Relaxed point defects in Ga2O3 (R-3c)

Each is one defect in a periodic cell, named by the atoms that it adds and removes. Nearby atoms may have rearranged, and its site needn't be the most stable one. Unless it was free, the lattice is the bulk crystal's, which may come from another functional.

N in place of one O atom (Ga32NO47, charge -1), loosely relaxed in r2SCAN:
80
Lattice="-4.9846 -8.6336 0 -9.9692 0 0 -4.9846 -2.8779 -8.9609" pbc="T T T"
Ga -14.958 -8.644 -8.663
Ga -9.969 -8.627 -8.671
Ga -12.463 -4.317 -8.665
Ga -7.459 -4.312 -8.656
O -8.996 -10.049 -7.883
O -11.709 -8.753 -7.855
O -6.504 -5.777 -7.854
O -14.209 -4.481 -7.882
O -11.688 -2.754 -7.866
O -13.966 -10.081 -7.845
O -16.681 -8.775 -7.821
O -14.199 -7.08 -7.847
O -9.212 -7.058 -7.842
O -11.48 -5.756 -7.84
O -9.202 -4.443 -7.845
O -6.687 -2.748 -7.836
Ga -12.465 -7.197 -7.014
Ga -7.476 -7.21 -7.012
Ga -9.973 -2.881 -7.013
Ga -4.923 -2.882 -6.978
Ga -17.474 -10.109 -6.362
Ga -12.46 -10.079 -6.431
Ga -14.96 -5.754 -6.434
Ga -9.962 -5.76 -6.426
O -15.684 -10.2 -5.604
O -10.77 -10.161 -5.595
O -13.22 -8.511 -5.605
O -8.239 -8.477 -5.595
O -15.931 -7.199 -5.599
O -10.948 -7.193 -5.603
O -13.223 -5.918 -5.61
O -8.233 -5.884 -5.6
O -10.701 -4.197 -5.601
O -5.788 -4.232 -5.612
N -13.486 -2.879 -5.601
O -8.456 -2.879 -5.601
Ga -14.948 -8.634 -4.781
Ga -9.975 -8.637 -4.771
Ga -12.49 -4.282 -4.844
Ga -7.476 -4.314 -4.774
Ga -12.462 -7.181 -4.191
Ga -7.481 -7.194 -4.189
Ga -9.974 -2.877 -4.19
Ga -4.922 -2.873 -4.226
O -11.489 -8.615 -3.351
O -6.495 -8.634 -3.364
O -14.196 -7.331 -3.362
O -9.214 -7.307 -3.356
O -11.7 -5.612 -3.383
O -8.981 -4.31 -3.36
O -6.684 -3.008 -3.369
O -9.203 -1.313 -3.359
O -6.725 -5.635 -3.349
O -4.012 -4.341 -3.321
O -11.686 -3 -3.336
O -4.241 -1.273 -3.321
Ga -4.983 -5.765 -2.532
Ga -9.975 -5.746 -2.538
Ga -7.459 -1.448 -2.545
Ga -2.494 -1.439 -2.536
Ga -12.469 -4.318 -1.971
Ga -7.466 -4.321 -1.954
Ga -14.945 -8.642 -1.948
Ga -9.967 -8.627 -1.939
O -13.211 -8.77 -1.125
O -8.226 -8.758 -1.109
O -10.731 -7.063 -1.119
O -5.742 -7.07 -1.135
O -13.429 -5.758 -1.121
O -8.455 -5.757 -1.122
O -10.729 -4.454 -1.124
O -5.741 -4.449 -1.109
O -8.226 -2.76 -1.134
O -3.245 -2.748 -1.119
O -10.947 -1.439 -1.123
O -5.962 -1.441 -1.118
Ga -12.469 -7.197 -0.27
Ga -7.467 -7.194 -0.291
Ga -9.966 -2.887 -0.306
Ga -4.977 -2.874 -0.298

N in place of one O atom (Ga32NO47, charge +1), loosely relaxed in r2SCAN:
80
Lattice="-4.9846 -8.6336 0 -9.9692 0 0 -4.9846 -2.8779 -8.9609" pbc="T T T"
Ga -10.023 -8.587 -8.7
Ga -12.53 -4.435 -8.694
Ga -7.488 -4.296 -8.664
Ga -14.955 -8.67 -8.643
O -9.002 -9.981 -7.926
O -9.214 -7.049 -7.851
O -14.271 -4.518 -7.915
O -14.005 -10.125 -7.824
O -16.709 -8.795 -7.82
O -11.728 -8.775 -7.841
O -14.221 -7.098 -7.838
O -11.487 -5.804 -7.841
O -6.525 -5.747 -7.848
O -9.234 -4.426 -7.838
O -6.686 -2.741 -7.842
O -11.961 -3.063 -7.441
Ga -4.882 -2.864 -7.094
Ga -12.484 -7.22 -7.004
Ga -7.483 -7.146 -7.026
Ga -9.939 -2.908 -6.893
Ga -12.401 -10.094 -6.429
Ga -9.956 -5.786 -6.425
Ga -14.947 -5.747 -6.436
Ga -17.387 -9.843 -6.31
N -12.95 -3 -6.234
O -15.646 -10.171 -5.59
O -10.603 -10.237 -5.603
O -13.173 -8.534 -5.585
O -8.264 -8.407 -5.565
O -15.926 -7.191 -5.609
O -10.941 -7.208 -5.59
O -13.208 -5.912 -5.613
O -8.208 -5.868 -5.603
O -5.672 -4.144 -5.594
O -8.402 -2.856 -5.564
O -10.59 -4.236 -5.517
Ga -12.396 -4.32 -4.857
Ga -14.911 -8.606 -4.763
Ga -7.46 -4.317 -4.788
Ga -9.982 -8.62 -4.739
Ga -12.447 -7.182 -4.19
Ga -7.48 -7.164 -4.164
Ga -9.934 -2.874 -4.125
Ga -5.1 -2.87 -4.106
O -3.987 -4.263 -3.466
O -6.505 -8.618 -3.377
O -14.181 -7.312 -3.359
O -11.709 -5.616 -3.363
O -6.709 -5.595 -3.375
O -11.709 -2.979 -3.395
O -4.214 -1.334 -3.401
O -11.474 -8.634 -3.339
O -9.226 -7.317 -3.317
O -8.974 -4.323 -3.327
O -6.771 -2.983 -3.332
O -9.216 -1.284 -3.331
Ga -4.97 -5.73 -2.578
Ga -9.987 -5.741 -2.524
Ga -7.498 -1.412 -2.51
Ga -2.492 -1.418 -2.533
Ga -12.464 -4.27 -2.001
Ga -14.978 -8.618 -1.938
Ga -9.991 -8.614 -1.909
Ga -7.504 -4.333 -1.936
O -5.767 -7.042 -1.151
O -13.477 -5.68 -1.191
O -13.231 -8.752 -1.075
O -8.251 -8.766 -1.123
O -8.485 -5.778 -1.105
O -10.758 -4.468 -1.121
O -5.752 -4.422 -1.148
O -8.27 -2.765 -1.134
O -3.269 -2.734 -1.137
O -10.975 -1.437 -1.14
O -5.992 -1.415 -1.074
O -10.796 -7.104 -1.031
Ga -7.485 -7.208 -0.292
Ga -12.58 -7.103 -0.346
Ga -10.022 -2.903 -0.309
Ga -4.988 -2.865 -0.288

N in place of one O atom (Ga32NO47, charge +3), loosely relaxed in r2SCAN:
80
Lattice="-4.9846 -8.6336 0 -9.9692 0 0 -4.9846 -2.8779 -8.9609" pbc="T T T"
Ga -14.969 -8.605 -8.666
Ga -9.983 -8.632 -8.629
Ga -12.474 -4.313 -8.634
Ga -7.514 -4.342 -8.63
O -13.973 -10.056 -7.897
O -14.213 -7.045 -7.86
O -9.224 -7.047 -7.855
O -9.243 -4.444 -7.857
O -6.8 -2.744 -7.876
O -11.706 -8.771 -7.821
O -16.701 -8.721 -7.846
O -11.495 -5.747 -7.84
O -6.5 -5.738 -7.84
O -14.185 -4.395 -7.761
O -11.734 -2.737 -7.765
O -8.979 -10.09 -7.721
Ga -9.946 -2.853 -7.068
Ga -5.115 -2.862 -7.133
Ga -12.473 -7.196 -7.03
Ga -7.498 -7.163 -7.012
Ga -12.471 -10.06 -6.429
Ga -17.303 -9.955 -6.384
Ga -14.97 -5.775 -6.442
Ga -9.994 -5.729 -6.442
O -15.535 -10.127 -5.684
O -10.673 -10.277 -5.59
O -13.173 -8.505 -5.578
O -8.237 -8.457 -5.613
O -15.942 -7.177 -5.587
O -10.965 -7.166 -5.591
O -13.254 -5.934 -5.614
O -8.264 -5.889 -5.607
O -10.776 -4.168 -5.586
O -5.695 -4.169 -5.604
O -8.416 -2.911 -5.648
Ga -9.98 -8.614 -4.886
Ga -14.919 -8.578 -4.762
Ga -12.463 -4.519 -4.752
Ga -7.519 -4.364 -4.786
N -12.784 -2.458 -4.681
Ga -9.868 -2.822 -4.301
Ga -12.43 -7.263 -4.162
Ga -7.486 -7.198 -4.181
Ga -5.167 -3.066 -4.12
O -3.788 -1.756 -3.864
O -11.766 -2.729 -3.637
O -11.376 -8.725 -3.369
O -9.235 -7.409 -3.351
O -6.748 -5.615 -3.366
O -9.032 -4.294 -3.389
O -6.489 -8.606 -3.346
O -14.161 -7.333 -3.333
O -11.734 -5.622 -3.327
O -4.008 -4.382 -3.343
O -6.804 -3.021 -3.331
O -9.204 -1.301 -3.344
Ga -9.969 -5.73 -2.558
Ga -5.033 -5.804 -2.502
Ga -7.494 -1.439 -2.491
Ga -2.428 -1.326 -2.382
Ga -14.918 -8.619 -1.936
Ga -7.509 -4.311 -1.919
Ga -10.066 -8.506 -1.841
Ga -12.552 -4.405 -1.836
O -8.306 -8.769 -1.161
O -10.771 -4.382 -1.189
O -3.25 -2.737 -1.18
O -5.928 -1.432 -1.157
O -13.197 -8.762 -1.087
O -5.758 -7.087 -1.09
O -10.799 -6.988 -1.098
O -13.503 -5.807 -1.058
O -8.501 -5.751 -1.149
O -5.76 -4.452 -1.129
O -8.243 -2.73 -1.089
O -10.944 -1.41 -1.09
Ga -7.509 -7.176 -0.311
Ga -9.979 -2.878 -0.301
Ga -5.007 -2.891 -0.299
Ga -12.497 -7.2 -0.215

N in place of one O atom (Ga32NO47, charge +2, atomic moments summing to 0.8 μB), loosely relaxed in r2SCAN:
80
Lattice="-4.9846 -8.6336 0 -9.9692 0 0 -4.9846 -2.8779 -8.9609" pbc="T T T"
Ga -9.988 -8.608 -8.653
Ga -7.52 -4.334 -8.663
Ga -14.957 -8.597 -8.647
Ga -12.474 -4.294 -8.636
O -13.993 -10.059 -7.86
O -9.226 -7.03 -7.858
O -9.242 -4.419 -7.851
O -6.813 -2.737 -7.878
O -9.009 -10.065 -7.796
O -11.715 -8.757 -7.828
O -16.704 -8.71 -7.846
O -14.195 -7.03 -7.82
O -11.49 -5.729 -7.846
O -6.494 -5.72 -7.834
O -11.732 -2.721 -7.802
O -14.179 -4.374 -7.749
Ga -5.117 -2.836 -7.13
Ga -12.459 -7.172 -7.014
Ga -7.491 -7.133 -7.017
Ga -9.979 -2.854 -7.004
Ga -17.377 -9.935 -6.464
Ga -12.496 -10.05 -6.431
Ga -14.933 -5.756 -6.405
Ga -9.993 -5.721 -6.44
O -10.713 -10.255 -5.611
O -15.662 -10.168 -5.596
O -13.2 -8.484 -5.58
O -8.245 -8.414 -5.635
O -15.93 -7.173 -5.586
O -10.966 -7.167 -5.609
O -8.264 -5.873 -5.606
O -13.212 -5.849 -5.569
O -10.752 -4.164 -5.585
O -5.74 -4.164 -5.618
O -8.455 -2.875 -5.599
N -13.211 -2.489 -5.123
Ga -9.984 -8.607 -4.888
Ga -14.938 -8.607 -4.756
Ga -7.543 -4.348 -4.783
Ga -12.418 -4.37 -4.654
Ga -12.439 -7.221 -4.173
Ga -7.474 -7.206 -4.181
Ga -9.934 -2.864 -4.179
Ga -5.174 -3.096 -4.135
O -3.763 -1.752 -4.022
O -11.372 -8.714 -3.38
O -6.491 -8.648 -3.359
O -9.219 -7.421 -3.356
O -6.727 -5.625 -3.367
O -8.99 -4.338 -3.356
O -14.169 -7.336 -3.335
O -11.705 -5.671 -3.311
O -4.025 -4.359 -3.33
O -11.601 -3.064 -3.263
O -6.798 -3.017 -3.327
O -9.196 -1.298 -3.338
Ga -9.959 -5.759 -2.533
Ga -5.004 -5.793 -2.504
Ga -2.353 -1.478 -2.478
Ga -7.482 -1.426 -2.503
Ga -14.926 -8.626 -1.935
Ga -12.453 -4.348 -1.876
Ga -7.504 -4.322 -1.912
Ga -10.026 -8.524 -1.847
O -8.259 -8.803 -1.209
O -3.263 -2.736 -1.161
O -5.919 -1.433 -1.175
O -13.191 -8.756 -1.103
O -5.749 -7.08 -1.105
O -10.766 -7.017 -1.089
O -13.467 -5.758 -1.087
O -8.475 -5.773 -1.127
O -10.714 -4.444 -1.085
O -5.761 -4.446 -1.121
O -8.234 -2.729 -1.08
O -10.926 -1.41 -1.069
Ga -12.489 -7.177 -0.266
Ga -7.498 -7.201 -0.317
Ga -9.969 -2.873 -0.272
Ga -5.002 -2.879 -0.297

N in place of one O atom (Ga76NO113, atomic moments summing to 0.7 μB), relaxed in r2SCAN:
190
Lattice="7.4769 10.0726 4.4805 12.4616 -1.4389 -4.4805 -4.9846 11.5115 -4.4805" pbc="T T T"
O 8.448 11.529 -7.869
O 8.247 8.537 -7.801
O 5.73 10.209 -7.844
Ga 7.452 10.121 -7.01
Ga 7.477 7.205 -6.415
Ga 4.96 11.517 -6.428
Ga 9.999 11.526 -6.442
O 9.211 4.444 -5.601
O 6.496 5.757 -5.6
O 11.482 5.756 -5.601
O 4.22 7.057 -5.601
O 9.214 7.056 -5.591
O 1.732 8.759 -5.603
O 6.686 8.755 -5.601
O 11.736 8.755 -5.596
O 3.992 10.07 -5.601
N 9.037 10.073 -5.601
O 1.732 11.382 -5.601
O 6.686 11.389 -5.601
O 11.738 11.391 -5.607
O 4.219 13.085 -5.601
O 9.215 13.09 -5.61
O 6.496 14.387 -5.602
O 11.484 14.391 -5.601
O 9.212 15.701 -5.601
Ga 7.475 4.315 -4.775
Ga 12.46 4.318 -4.777
Ga -0.002 8.635 -4.777
Ga 4.962 8.625 -4.772
Ga 9.998 8.621 -4.76
Ga 7.478 12.941 -4.788
Ga 2.488 12.951 -4.774
Ga 12.472 12.956 -4.776
Ga 9.972 17.267 -4.777
Ga 12.452 1.448 -4.198
Ga 4.983 5.751 -4.186
Ga 9.966 5.751 -4.183
Ga 7.452 10.025 -4.192
Ga -2.488 10.08 -4.186
Ga 2.489 10.073 -4.187
Ga 12.471 10.076 -4.189
Ga 4.986 14.385 -4.187
Ga 9.971 14.386 -4.19
Ga 12.462 18.708 -4.185
O 8.45 -0.001 -3.362
O 10.718 1.313 -3.365
O 8.23 3.006 -3.361
O 13.215 3.012 -3.364
O 5.962 4.314 -3.36
O 10.948 4.317 -3.361
O 3.246 5.624 -3.361
O 8.231 5.62 -3.356
O 13.217 5.629 -3.359
O 0.757 7.323 -3.361
O 5.735 7.317 -3.355
O 10.726 7.321 -3.357
O -1.511 8.637 -3.359
O 3.467 8.631 -3.359
O 13.447 8.634 -3.357
O 0.759 9.941 -3.364
O 5.73 9.935 -3.357
O -1.717 11.645 -3.383
O 3.249 11.641 -3.362
O 8.246 11.609 -3.401
O 13.223 11.644 -3.359
O 5.97 12.943 -3.363
O 10.952 12.947 -3.364
O 0.984 12.952 -3.362
O 8.233 14.25 -3.363
O -1.736 14.264 -3.362
O 3.251 14.261 -3.358
O 13.222 14.263 -3.36
O 5.741 15.954 -3.36
O 10.726 15.956 -3.363
O 15.711 15.971 -3.357
O 8.456 17.262 -3.362
O 13.447 17.273 -3.358
O 10.725 18.575 -3.361
O 8.449 8.617 -3.333
O 10.745 9.941 -3.339
Ga 4.981 2.878 -2.535
Ga 9.967 2.88 -2.535
Ga 14.951 2.885 -2.538
Ga -2.49 7.198 -2.532
Ga 2.492 7.191 -2.532
Ga 7.471 7.183 -2.522
Ga 12.464 7.197 -2.53
Ga 0.009 11.508 -2.533
Ga 4.983 11.508 -2.536
Ga 9.974 11.506 -2.537
Ga 14.956 11.512 -2.534
Ga 2.495 15.827 -2.53
Ga 7.476 15.823 -2.535
Ga 12.462 15.829 -2.535
Ga 9.962 20.141 -2.536
Ga 7.474 12.949 -1.954
Ga 4.982 0.001 -1.945
Ga 2.493 4.318 -1.949
Ga 7.476 4.313 -1.945
Ga 12.459 4.317 -1.947
Ga 0.008 8.63 -1.948
Ga 4.983 8.628 -1.941
Ga 9.964 8.63 -1.936
Ga 14.953 8.634 -1.946
Ga 12.462 12.949 -1.948
Ga 2.496 12.953 -1.947
Ga 17.444 12.951 -1.949
Ga 0.003 17.267 -1.941
Ga 4.986 17.268 -1.942
Ga 9.965 17.263 -1.95
O 4.226 1.572 -1.124
O 1.51 2.883 -1.131
O 6.494 2.878 -1.119
O -0.758 4.19 -1.126
O 4.227 4.187 -1.119
O 9.212 4.186 -1.119
O 1.735 5.884 -1.12
O 6.72 5.879 -1.114
O 11.705 5.883 -1.118
O 16.694 5.886 -1.118
O 4.004 7.191 -1.117
O 8.989 7.188 -1.109
O 13.974 7.195 -1.118
O 1.742 8.501 -1.119
O 6.716 8.498 -1.11
O 11.704 8.5 -1.115
O 16.691 8.503 -1.122
O 4.23 10.2 -1.119
O 9.213 10.202 -1.118
O 14.197 10.201 -1.12
O 1.525 11.511 -1.121
O 6.502 11.508 -1.129
O 11.482 11.513 -1.118
O 16.464 11.512 -1.122
O 4.233 12.821 -1.123
O 9.21 12.816 -1.132
O 14.197 12.821 -1.12
O 1.746 14.523 -1.119
O 6.721 14.517 -1.123
O 11.704 14.515 -1.122
O 4.008 15.832 -1.116
O 8.987 15.824 -1.123
O 1.739 17.141 -1.116
O 6.721 17.137 -1.119
O 4.226 18.839 -1.11
O 6.496 20.144 -1.124
Ga 2.485 1.443 -0.304
Ga 4.983 5.753 -0.29
Ga 9.97 5.752 -0.289
Ga 2.495 10.07 -0.293
Ga 7.477 10.069 -0.296
Ga 12.461 10.071 -0.295
Ga 17.444 10.074 -0.299
Ga 4.987 14.391 -0.296
Ga 9.966 14.385 -0.298
Ga 2.492 18.709 -0.288
Ga 4.985 2.878 0.295
Ga 2.491 7.195 0.297
Ga 7.477 7.191 0.301
Ga 12.461 7.191 0.298
Ga 4.984 11.512 0.292
Ga 9.97 11.51 0.292
Ga 14.95 11.511 0.294
Ga 2.498 15.835 0.298
Ga 7.476 15.83 0.294
O 5.742 4.445 1.123
O 3.474 5.758 1.122
O 8.459 5.755 1.127
O 5.741 7.065 1.126
O 10.725 7.063 1.126
O 3.25 8.762 1.122
O 8.232 8.762 1.122
O 13.215 8.762 1.12
O 5.966 10.073 1.119
O 10.948 10.072 1.12
O 3.251 11.383 1.121
O 8.233 11.382 1.116
O 13.216 11.382 1.121
O 5.74 13.081 1.115
O 10.723 13.08 1.116
O 3.474 14.392 1.12
O 8.456 14.389 1.114
O 5.74 15.701 1.12
Ga 4.987 8.635 1.947
Ga 9.967 8.635 1.946
Ga 7.477 12.95 1.939
Ga 7.477 10.075 2.532
O 6.714 11.643 3.35
O 6.503 8.638 3.369
O 9.212 9.943 3.357
